Relaxed structures from a DFT study of Ge on Si's site in Si2N2O (Cmc21)

They can include metastable forms, forms that only their symmetry keeps from distorting, and reference structures, such as a clean host or a free molecule. Many lattices were held, and may come from another functional. Learned potentials proposed many of the starting structures, and made any amorphous part.

A supercell with the defect (1 Ge, 64 N, 32 O and 63 Si atoms, charge -1, net moment 1 μB), relaxed in HSE06:
160
Lattice="4.4423 8.2515 -9.7118 -4.4423 -8.2515 -9.7118 -13.327 -2.7505 0" pbc="T T T"
N -1.938 -0.697 -18.667
Si -11.752 -3.573 -17.001
Si -10.438 -0.822 -17.002
Si -7.297 -0.818 -16.999
Si -1.575 -0.83 -16.991
O -13.325 -3.896 -16.759
O -8.87 -1.154 -16.754
N -11.384 -2.054 -16.262
N -6.393 -2.073 -16.23
N -2.494 -2.08 -16.241
N -6.915 0.683 -16.24
N -1.954 0.669 -16.236
Si -10.482 -4.685 -14.576
Si -11.77 -1.915 -14.591
Si -6.028 -1.931 -14.556
Si -2.878 -1.93 -14.572
Si -10.44 0.823 -14.564
Si -7.295 0.829 -14.574
Si -1.588 0.831 -14.57
Si -7.335 -4.667 -14.547
O -8.91 -4.346 -14.329
O -4.451 -1.632 -14.325
O -8.87 1.139 -14.315
O -0.015 1.166 -14.341
N -10.807 -6.231 -13.886
N -11.429 -3.432 -13.866
N -6.422 -3.426 -13.782
N -2.494 -3.432 -13.809
N -10.834 -0.685 -13.82
N -6.925 -0.675 -13.804
N -1.987 -0.67 -13.815
N -6.391 2.079 -13.811
N -2.506 2.071 -13.804
Si -10.505 -6.348 -12.192
Si -11.808 -3.589 -12.189
Si -7.347 -6.304 -12.093
Si -6.037 -3.584 -12.107
Si -2.88 -3.584 -12.137
Si -10.459 -0.85 -12.145
Si -7.305 -0.832 -12.133
Si -1.629 -0.809 -12.143
Si -6.037 1.93 -12.14
Si -2.892 1.932 -12.136
Si -1.566 4.664 -12.136
Si 1.585 4.666 -12.141
O -8.92 -6.63 -11.907
O -4.455 -3.919 -11.907
O -13.389 -3.811 -11.925
O -8.879 -1.158 -11.912
O -4.465 1.629 -11.894
O 0.01 4.346 -11.904
N -11.018 -4.901 -11.54
N -15.273 -7.569 -11.381
N -11.372 -7.609 -11.398
N -11.379 -2.092 -11.401
N -6.364 -2.059 -11.37
N -2.505 -2.077 -11.38
N -10.823 0.669 -11.39
N -6.943 0.679 -11.382
N -2.015 0.678 -11.367
N -6.413 3.431 -11.379
N -2.489 3.428 -11.375
N 1.952 6.176 -11.382
N -6.981 -4.796 -11.311
Ge -10.215 -4.555 -9.792
Si -16.172 -10.173 -9.713
Si -14.876 -7.411 -9.714
Si -11.714 -7.397 -9.719
Si -5.994 -7.439 -9.704
Si -11.772 -1.928 -9.723
Si -5.942 -1.911 -9.705
Si -2.836 -1.902 -9.701
Si -10.457 0.815 -9.714
Si -7.309 0.81 -9.709
Si -1.576 0.844 -9.713
Si -6.02 3.57 -9.713
Si -2.87 3.578 -9.705
Si -1.578 6.329 -9.71
Si 1.576 6.32 -9.711
Si -7.229 -4.644 -9.587
O -13.305 -7.094 -9.486
O -4.418 -7.126 -9.484
O -4.389 -1.492 -9.477
O -8.882 1.132 -9.467
O -0.014 1.223 -9.533
O -4.446 3.894 -9.482
O 0.001 6.635 -9.473
N -15.256 -8.923 -8.961
N -11.38 -8.934 -8.961
N -10.767 -6.204 -8.965
N -6.151 -3.444 -8.962
N -10.84 -0.681 -8.962
N -6.926 -0.703 -8.964
N -6.39 2.06 -8.961
N -6.924 4.822 -8.957
N 1.949 4.812 -8.959
N -6.865 -6.201 -8.931
N -11.443 -3.397 -8.936
N -2.482 -3.419 -8.949
N -1.897 -0.67 -8.943
N -2.503 2.075 -8.94
N -1.954 4.821 -8.947
O -8.606 -4.257 -8.841
Si -10.432 -6.315 -7.307
Si -7.301 -6.317 -7.278
Si -11.753 -3.573 -7.285
Si -5.942 -3.581 -7.264
Si -2.828 -3.565 -7.269
Si -7.312 -0.854 -7.298
Si -10.462 -0.84 -7.291
Si -1.552 -0.806 -7.262
Si -6.024 1.916 -7.287
Si -2.878 1.93 -7.269
Si -1.58 4.673 -7.274
Si 1.572 4.663 -7.288
O -8.886 -1.154 -7.052
O -8.863 -6.638 -6.99
O -13.324 -3.877 -6.971
O -4.45 1.602 -7.038
O -0.004 4.35 -7.045
O -4.381 -3.891 -6.947
N -6.949 0.661 -6.557
N -15.229 -7.563 -6.531
N -10.841 -4.822 -6.527
N -6.86 -4.831 -6.509
N -11.378 -2.065 -6.51
N -6.377 -2.078 -6.528
N -2.475 -2.054 -6.519
N -10.836 0.673 -6.531
N -1.956 0.697 -6.505
N -6.394 3.429 -6.545
N -2.504 3.436 -6.508
Si -10.454 -4.669 -4.868
Si -7.3 -4.674 -4.861
Si -6.013 -1.933 -4.855
Si -2.864 -1.92 -4.851
Si -10.463 0.823 -4.859
Si -7.317 0.799 -4.886
Si -11.76 -1.922 -4.85
Si -1.586 0.846 -4.829
O -8.877 -4.349 -4.635
O -4.439 -1.612 -4.611
O -8.887 1.132 -4.63
O -0.007 1.15 -4.595
N -11.375 -3.429 -4.095
N -6.385 -3.437 -4.092
N -2.477 -3.429 -4.1
N -10.844 -0.675 -4.093
N -6.949 -0.702 -4.111
N -1.963 -0.668 -4.088
N -2.501 2.09 -4.06
Si -11.759 -3.571 -2.428
Si -10.456 -0.825 -2.428
Si -7.313 -0.846 -2.432
Si -1.587 -0.814 -2.42
O -13.336 -3.873 -2.187
O -8.888 -1.167 -2.199
N -11.37 -2.069 -1.672
N -6.389 -2.086 -1.67
N -1.968 0.688 -1.656
